Relaxed structures from a DFT study of an adlayer of tmeda on Co(0001)

They can include metastable forms and reference structures, such as a clean host or a free molecule. Learned potentials proposed many of the starting structures, and made any amorphous part.

A slab (C18Co64H48N6, net moment 103.8 μB), relaxed in rev-vdW-DF2 with the first 32 atoms held:
136
Lattice="9.913 0 0 -4.9565 8.5849 0 0 0 27.5" pbc="T T F"
Co 0 1.431 6
Co 2.478 1.431 6
Co 4.957 1.431 6
Co 7.435 1.431 6
Co -1.239 3.577 6
Co 1.239 3.577 6
Co 3.717 3.577 6
Co 6.196 3.577 6
Co -2.478 5.723 6
Co 0 5.723 6
Co 2.478 5.723 6
Co 4.957 5.723 6
Co -3.717 7.87 6
Co -1.239 7.87 6
Co 1.239 7.87 6
Co 3.717 7.87 6
Co 1.239 0.715 8.001
Co 3.717 0.715 8.001
Co 6.196 0.715 8.001
Co 8.674 0.715 8.001
Co 0 2.862 8.001
Co 2.478 2.862 8.001
Co 4.957 2.862 8.001
Co 7.435 2.862 8.001
Co -1.239 5.008 8.001
Co 1.239 5.008 8.001
Co 3.717 5.008 8.001
Co 6.196 5.008 8.001
Co -2.478 7.154 8.001
Co 0 7.154 8.001
Co 2.478 7.154 8.001
Co 4.957 7.154 8.001
Co 0.014 1.423 10.05
Co 2.481 1.419 10.044
Co 4.963 1.427 10.028
Co 7.447 1.426 10.032
Co -1.227 3.571 10.035
Co 1.246 3.569 10.033
Co 3.725 3.569 10.033
Co 6.206 3.572 10.036
Co -2.47 5.718 10.035
Co 2.49 5.715 10.025
Co 4.969 5.718 10.033
Co -3.704 7.871 10.043
Co 3.729 7.867 10.03
Co 0.009 5.742 10.066
Co -1.21 7.852 10.069
Co 1.228 7.852 10.061
Co 1.244 0.708 12.02
Co 3.715 0.728 11.964
Co 6.207 0.732 11.953
Co 8.675 0.714 11.974
Co 0.006 2.862 11.981
Co 2.483 2.859 11.979
Co 4.964 2.862 11.971
Co 7.441 2.863 11.981
Co -1.238 4.989 11.969
Co 1.256 4.984 11.957
Co 3.73 5.001 11.967
Co 6.201 5.002 11.98
Co -2.485 7.147 11.97
Co 2.506 7.147 11.95
Co 4.965 7.143 11.973
Co 0.011 7.156 12.174
H 2.232 7.037 14.343
H 8.498 0.257 14.41
N 0.118 7.169 14.41
H 5.882 0.543 14.459
H 1.38 5.472 14.477
H -1.954 6.849 14.544
H -0.966 5.388 14.573
H 4.107 0.453 14.653
H 4.257 2.994 14.753
C 1.381 6.52 14.818
H -0.876 1.882 14.879
H 4.855 6.938 14.896
C 0.104 8.556 14.923
C -1.036 6.412 14.974
H 2.609 3.571 15.081
C 8.996 0.835 15.211
H 4.004 4.697 15.183
N 0.419 0.315 15.407
C 3.66 3.659 15.4
C 5.35 7.483 15.719
H -0.934 3.829 15.795
H -3.548 7.085 15.829
H 1.518 6.543 15.913
H 1.151 2.156 15.995
H 0.232 8.582 16.023
H 8.344 0.774 16.117
H 2.272 0.817 16.232
C 1.216 1.112 16.339
C -1.12 6.399 16.51
H 5.752 2.506 16.57
H 4.81 7.264 16.665
N 3.807 3.252 16.785
C -1.184 4.008 16.85
H -1.622 7.313 16.86
N -1.901 5.263 17.008
H 3.334 5.934 16.998
H -0.108 6.386 16.972
H 5.713 4.214 17.062
H -1.815 3.173 17.189
C 5.204 3.237 17.189
H 1.89 3.827 17.334
H -0.241 3.993 17.442
H 2.329 7.907 17.616
C 2.919 3.935 17.715
C 0.809 1.031 17.831
H -0.24 0.695 17.897
H 3.421 0.978 17.95
C 3.147 5.437 17.96
H 5.282 2.926 18.245
H 0.831 2.044 18.293
C -2.228 5.474 18.414
H -2.825 6.391 18.509
N 1.618 0.094 18.616
H 4.054 5.598 18.592
N 1.963 6.061 18.556
C 2.074 7.51 18.61
H 2.972 3.397 18.675
H 7.106 4.621 18.796
C 2.963 0.591 18.872
H 1.11 7.946 18.919
H -1.313 5.57 19.044
H 2.849 7.859 19.329
H -1.368 8.361 19.271
H 2.964 1.417 19.622
H 4.951 7.883 19.69
H 1.415 4.455 19.817
C 1.65 5.527 19.872
C -3.986 8.352 19.876
H 0.766 6.043 20.276
H -3.364 7.641 20.442
H 0.813 0.665 20.518
H 2.489 5.665 20.595

A slab (C18Co64H48N6, net moment 103.8 μB), relaxed in rev-vdW-DF2 with the first 32 atoms held:
136
Lattice="9.913 0 0 -4.9565 8.5849 0 0 0 27.5" pbc="T T F"
Co 0 1.431 6
Co 2.478 1.431 6
Co 4.957 1.431 6
Co 7.435 1.431 6
Co -1.239 3.577 6
Co 1.239 3.577 6
Co 3.717 3.577 6
Co 6.196 3.577 6
Co -2.478 5.723 6
Co 0 5.723 6
Co 2.478 5.723 6
Co 4.957 5.723 6
Co -3.717 7.87 6
Co -1.239 7.87 6
Co 1.239 7.87 6
Co 3.717 7.87 6
Co 1.239 0.715 8.001
Co 3.717 0.715 8.001
Co 6.196 0.715 8.001
Co 8.674 0.715 8.001
Co 0 2.862 8.001
Co 2.478 2.862 8.001
Co 4.957 2.862 8.001
Co 7.435 2.862 8.001
Co -1.239 5.008 8.001
Co 1.239 5.008 8.001
Co 3.717 5.008 8.001
Co 6.196 5.008 8.001
Co -2.478 7.154 8.001
Co 0 7.154 8.001
Co 2.478 7.154 8.001
Co 4.957 7.154 8.001
Co 0.014 1.423 10.041
Co 2.484 1.419 10.043
Co 4.962 1.425 10.034
Co 7.444 1.422 10.027
Co -1.227 3.571 10.027
Co 1.248 3.569 10.033
Co 3.725 3.568 10.037
Co 6.204 3.571 10.037
Co -2.471 5.718 10.034
Co 2.49 5.715 10.029
Co 4.965 5.716 10.036
Co -3.704 7.87 10.04
Co 3.729 7.865 10.027
Co 0.009 5.741 10.066
Co -1.21 7.852 10.073
Co 1.226 7.851 10.064
Co 2.508 7.149 11.949
Co 1.244 0.712 12.006
Co 3.718 0.723 11.977
Co 6.204 0.726 11.959
Co 8.679 0.712 11.964
Co 0.004 2.858 11.968
Co 2.487 2.852 11.985
Co 4.96 2.854 11.976
Co 7.443 2.855 11.97
Co -1.244 4.99 11.96
Co 1.257 4.989 11.96
Co 3.723 4.997 11.974
Co 6.201 5 11.978
Co -2.483 7.149 11.972
Co 4.96 7.152 11.972
Co 0.003 7.146 12.189
H 6.122 4.673 14.38
H 1.635 5.556 14.356
H 2.107 7.901 14.357
H -0.048 4.979 14.519
H 5.049 6.084 14.545
N 0.17 7.077 14.483
H 5.755 0.506 14.605
H 8.286 1.425 14.61
H -1.534 8.274 14.723
H -1.832 6.539 14.82
H -0.821 2.974 14.895
C 0.668 5.742 14.857
C 1.162 8.092 14.892
C 5.519 5.256 15.104
C -1.143 7.334 15.147
C -1.03 1.991 15.345
H 5.566 2.661 15.251
H 4.32 7.974 15.43
N 0.205 1.285 15.608
N 4.495 4.396 15.663
H 1.395 2.969 15.775
H 6.21 5.699 15.848
H 0.822 5.651 15.948
H 1.371 8.068 15.979
C 5.001 3.106 16.086
H 3.196 5.955 16.101
H -1.572 4.809 16.246
C 4.901 8.555 16.163
H 8.244 2.138 16.25
H 4.158 2.436 16.316
H 2.115 1.476 16.392
C 1.18 2.061 16.364
H -4.066 8.028 16.355
C 3.62 5.073 16.61
C -1.11 7.42 16.694
H 2.785 4.391 16.835
H 5.676 3.135 16.973
H -1.37 8.446 16.996
H -0.08 7.246 17.081
H 4.314 8.582 17.108
C -1.647 5.132 17.292
N -2.05 6.526 17.38
H 5.211 6.08 17.677
C 0.768 2.457 17.802
H -2.403 4.5 17.783
H -0.669 4.949 17.788
H -0.329 2.384 17.883
C 4.261 5.578 17.918
H 1.016 3.526 17.983
H 3.327 1.766 18.172
H 1.583 5.572 18.277
H 4.506 4.722 18.593
N 3.417 6.558 18.605
C -2.176 6.917 18.779
H -2.622 7.92 18.845
N 1.336 1.63 18.873
C 2.747 1.927 19.09
C 2.171 6.002 19.099
H -2.835 6.207 19.299
H -1.193 6.917 19.306
H 5.016 7.739 19.277
H 2.909 2.979 19.414
H 1.569 6.801 19.558
C 4.142 7.211 19.68
H 3.154 1.264 19.869
H 2.326 5.205 19.865
H -0.462 1.615 19.964
C 0.603 1.844 20.115
H 3.487 7.946 20.171
H 0.685 2.893 20.481
H 4.489 6.491 20.461
H 0.993 1.179 20.9

A slab (C18Co64H48N6, net moment 103.7 μB), relaxed in rev-vdW-DF2 with the first 32 atoms held:
136
Lattice="9.913 0 0 -4.9565 8.5849 0 0 0 27.5" pbc="T T F"
Co 0 1.431 6
Co 2.478 1.431 6
Co 4.957 1.431 6
Co 7.435 1.431 6
Co -1.239 3.577 6
Co 1.239 3.577 6
Co 3.717 3.577 6
Co 6.196 3.577 6
Co -2.478 5.723 6
Co 0 5.723 6
Co 2.478 5.723 6
Co 4.957 5.723 6
Co -3.717 7.87 6
Co -1.239 7.87 6
Co 1.239 7.87 6
Co 3.717 7.87 6
Co 1.239 0.715 8.001
Co 3.717 0.715 8.001
Co 6.196 0.715 8.001
Co 8.674 0.715 8.001
Co 0 2.862 8.001
Co 2.478 2.862 8.001
Co 4.957 2.862 8.001
Co 7.435 2.862 8.001
Co -1.239 5.008 8.001
Co 1.239 5.008 8.001
Co 3.717 5.008 8.001
Co 6.196 5.008 8.001
Co -2.478 7.154 8.001
Co 0 7.154 8.001
Co 2.478 7.154 8.001
Co 4.957 7.154 8.001
Co 2.483 1.426 10.035
Co 4.962 1.425 10.028
Co -1.232 3.567 10.022
Co 1.25 3.567 10.026
Co 3.724 3.571 10.036
Co 6.201 3.57 10.025
Co 0.011 5.717 10.022
Co 2.49 5.719 10.026
Co 4.96 5.721 10.023
Co 1.248 7.867 10.022
Co -0.01 1.406 10.064
Co 7.458 1.416 10.062
Co -2.47 5.738 10.063
Co -3.684 7.852 10.066
Co -1.25 7.855 10.066
Co 3.731 7.893 10.061
Co -1.215 4.979 11.947
Co 1.254 0.709 11.971
Co 3.722 0.72 11.979
Co 6.168 0.712 11.955
Co 0.019 2.863 11.957
Co 2.483 2.857 11.978
Co 4.956 2.856 11.976
Co 7.425 2.878 11.954
Co 1.257 4.997 11.961
Co 3.722 5.001 11.967
Co 6.181 4.994 11.955
Co 2.481 7.139 11.953
Co 4.964 7.144 11.952
Co 0.029 7.15 11.951
Co 8.646 0.744 12.164
Co -2.442 7.129 12.184
H -1.342 4.822 14.242
H 3.593 7.262 14.331
H 0.575 0.222 14.431
H 6.21 5.26 14.358
N 8.478 0.783 14.49
H 6.64 1.786 14.522
H -0.165 6.146 14.475
N -2.198 6.72 14.596
H 1.967 7.942 14.554
H 0.315 1.952 14.728
H 3.522 2.647 14.766
H 8.05 2.813 14.796
H 1.921 4.454 14.751
C -1.128 5.741 14.821
H 2.458 0.192 14.948
C 3.019 8.034 14.869
C -0.055 0.944 14.969
C -3.467 6.105 15.03
H 5.626 6.829 14.962
C 7.603 1.842 15.061
H -0.84 8.239 15.058
C -1.87 7.968 15.34
H 3.031 5.463 15.717
C 3.79 2.895 15.808
H 4.676 3.572 15.752
C 2.221 4.704 15.785
H -1.056 5.456 15.888
H 3.098 7.843 15.956
H 0.034 0.771 16.061
H 6.508 5.698 16.058
H 4.082 1.972 16.332
H 1.373 5.162 16.313
H 0.592 7.449 16.447
H -0.362 3.297 16.469
N 2.642 3.496 16.474
C 7.355 1.766 16.586
H 6.3 1.51 16.76
C -2.009 7.885 16.88
H 7.954 0.945 17.043
H -2.187 6.833 17.204
H -2.899 8.457 17.189
N 7.622 3.017 17.302
C -0.862 3.256 17.444
C 0.305 7.575 17.498
H 4.665 4.807 17.564
H 4.941 7.048 17.598
N -0.866 8.431 17.618
C 2.842 3.686 17.91
H 0.127 6.563 17.931
H -0.365 2.454 18.043
H -0.696 4.216 17.957
H 1.157 8.022 18.029
H 3.14 2.709 18.321
C 3.888 4.736 18.343
H 1.865 3.94 18.358
H 5.929 2.772 18.522
C 7.005 2.968 18.62
N 3.35 6.08 18.57
C 4.426 7.062 18.569
H 4.015 8.071 18.733
C 3.748 0.007 19.023
H 2.868 0.659 19.127
H 7.143 3.931 19.136
H 7.447 2.168 19.262
H 4.406 4.382 19.267
H 5.184 6.868 19.366
H -1.443 7.618 19.515
H 4.591 0.466 19.563
H 1.775 5.439 19.823
C 2.617 6.146 19.825
H 2.209 7.157 19.971
H 3.267 5.905 20.7

A slab (C18Co64H48N6, net moment 103.8 μB), relaxed in rev-vdW-DF2 with the first 32 atoms held:
136
Lattice="9.913 0 0 -4.9565 8.5849 0 0 0 27.5" pbc="T T F"
Co 0 1.431 6
Co 2.478 1.431 6
Co 4.957 1.431 6
Co 7.435 1.431 6
Co -1.239 3.577 6
Co 1.239 3.577 6
Co 3.717 3.577 6
Co 6.196 3.577 6
Co -2.478 5.723 6
Co 0 5.723 6
Co 2.478 5.723 6
Co 4.957 5.723 6
Co -3.717 7.87 6
Co -1.239 7.87 6
Co 1.239 7.87 6
Co 3.717 7.87 6
Co 1.239 0.715 8.001
Co 3.717 0.715 8.001
Co 6.196 0.715 8.001
Co 8.674 0.715 8.001
Co 0 2.862 8.001
Co 2.478 2.862 8.001
Co 4.957 2.862 8.001
Co 7.435 2.862 8.001
Co -1.239 5.008 8.001
Co 1.239 5.008 8.001
Co 3.717 5.008 8.001
Co 6.196 5.008 8.001
Co -2.478 7.154 8.001
Co 0 7.154 8.001
Co 2.478 7.154 8.001
Co 4.957 7.154 8.001
Co 2.489 1.43 10.035
Co 4.967 1.43 10.038
Co -1.23 3.571 10.034
Co 1.251 3.568 10.036
Co 3.727 3.571 10.045
Co 6.203 3.567 10.039
Co -2.47 5.716 10.035
Co 0.01 5.715 10.033
Co 2.492 5.716 10.035
Co 4.963 5.714 10.033
Co -3.704 7.864 10.026
Co -1.228 7.865 10.034
Co 1.247 7.864 10.03
Co -0.01 1.415 10.065
Co 7.465 1.414 10.068
Co 3.728 7.889 10.063
Co 1.267 0.714 11.958
Co 3.724 0.712 11.982
Co 6.18 0.714 11.962
Co 0.016 2.874 11.968
Co 2.486 2.859 11.99
Co 4.962 2.857 11.992
Co 7.433 2.871 11.971
Co -1.234 5.002 11.973
Co 1.247 4.997 11.977
Co 3.725 4.999 11.986
Co 6.202 5.002 11.983
Co -2.468 7.147 11.968
Co 0.001 7.144 11.97
Co 2.479 7.134 11.956
Co 4.978 7.131 11.951
Co 8.683 0.718 12.167
H -0.1 6.56 14.336
H 2.708 7.331 14.287
N 8.681 0.603 14.386
H 5.121 7.595 14.383
H 6.602 0.175 14.543
H 0.882 0.649 14.483
H 7.633 2.417 14.531
H -0.532 2.553 14.745
H -1.717 8.349 14.737
C 0.05 0.013 14.826
H 5.252 4.484 14.833
C 2.614 8.304 14.801
C 8.504 1.945 15.017
C -0.082 6.399 15.434
H -0.846 5.622 15.654
H 0.908 5.992 15.697
C 5.771 4.688 15.801
H 6.17 5.713 15.754
C -1.613 8.208 15.829
H 6.628 4.007 15.895
H 2.629 8.114 15.89
H -4.855 8.499 15.926
H 3.275 5.543 15.963
N -0.298 7.665 16.113
H 0.851 2.957 16.205
H -2.451 7.551 16.158
H 3.223 0.605 16.312
C 8.3 1.917 16.546
H 3.325 3.196 16.51
H 4.953 2.503 16.551
H 7.221 1.93 16.77
C 3.855 5.588 16.915
H 8.686 0.965 16.985
N 4.889 4.56 16.954
H 4.316 6.584 16.992
C 4.293 3.227 17.06
C 0.456 2.938 17.232
N -0.997 3.048 17.235
C 0.062 7.644 17.529
H 1.139 7.401 17.592
H 0.803 1.992 17.717
H 0.904 3.779 17.78
H 3.156 5.451 17.751
H 4.899 0.081 17.925
H -0.576 5.629 17.958
H -1.815 6.841 18.291
H 3.504 1.784 18.414
C -0.734 6.634 18.38
C 4.09 2.714 18.492
C -1.504 3.113 18.603
H 7.325 3.303 18.587
H 5.078 2.429 18.925
H 8.593 2.164 19.161
H -1.024 3.932 19.157
H 4.907 5.064 19.309
N 3.381 3.613 19.408
H 1.301 5.404 19.505
N -0.417 6.584 19.808
H 1.908 2.201 19.936
H 1.675 7.115 19.872
C 4.303 4.542 20.061
C 0.975 6.276 20.091
H 4.661 0.091 20.325
H -1.931 7.941 20.327
C 2.64 2.865 20.417
C -0.87 7.749 20.549
H 5 4.008 20.748
H 3.737 5.277 20.652
H 3.306 2.247 21.062
H 2.095 3.563 21.068
H 1.083 6.033 21.16
H -0.775 7.557 21.629

A slab (Co64, net moment 103.9 μB), relaxed in rev-vdW-DF2 with the first 32 atoms held:
64
Lattice="9.913 0 0 -4.9565 8.5849 0 0 0 27.5" pbc="T T F"
Co 0 1.431 6
Co 2.478 1.431 6
Co 4.957 1.431 6
Co 7.435 1.431 6
Co -1.239 3.577 6
Co 1.239 3.577 6
Co 3.717 3.577 6
Co 6.196 3.577 6
Co -2.478 5.723 6
Co 0 5.723 6
Co 2.478 5.723 6
Co 4.957 5.723 6
Co -3.717 7.87 6
Co -1.239 7.87 6
Co 1.239 7.87 6
Co 3.717 7.87 6
Co 1.239 0.715 8.001
Co 3.717 0.715 8.001
Co 6.196 0.715 8.001
Co 8.674 0.715 8.001
Co 0 2.862 8.001
Co 2.478 2.862 8.001
Co 4.957 2.862 8.001
Co 7.435 2.862 8.001
Co -1.239 5.008 8.001
Co 1.239 5.008 8.001
Co 3.717 5.008 8.001
Co 6.196 5.008 8.001
Co -2.478 7.154 8.001
Co 0 7.154 8.001
Co 2.478 7.154 8.001
Co 4.957 7.154 8.001
Co 0.011 1.425 10.04
Co 2.489 1.424 10.043
Co 4.966 1.425 10.042
Co 7.445 1.426 10.039
Co -1.229 3.571 10.041
Co 1.25 3.571 10.039
Co 3.727 3.572 10.039
Co 6.206 3.572 10.039
Co -2.468 5.718 10.04
Co 0.01 5.717 10.039
Co 2.488 5.719 10.042
Co 4.966 5.718 10.04
Co -3.708 7.864 10.041
Co -1.23 7.864 10.042
Co 1.249 7.864 10.043
Co 3.726 7.864 10.043
Co 1.247 0.711 11.983
Co 3.726 0.711 11.986
Co 6.204 0.713 11.982
Co 8.681 0.712 11.982
Co 0.007 2.858 11.982
Co 2.486 2.857 11.982
Co 4.963 2.859 11.981
Co 7.442 2.859 11.982
Co -1.232 5.003 11.982
Co 1.246 5.003 11.981
Co 3.724 5.005 11.982
Co 6.203 5.005 11.982
Co 0.006 7.149 11.982
Co -2.472 7.15 11.982
Co 2.484 7.151 11.987
Co 4.962 7.15 11.983
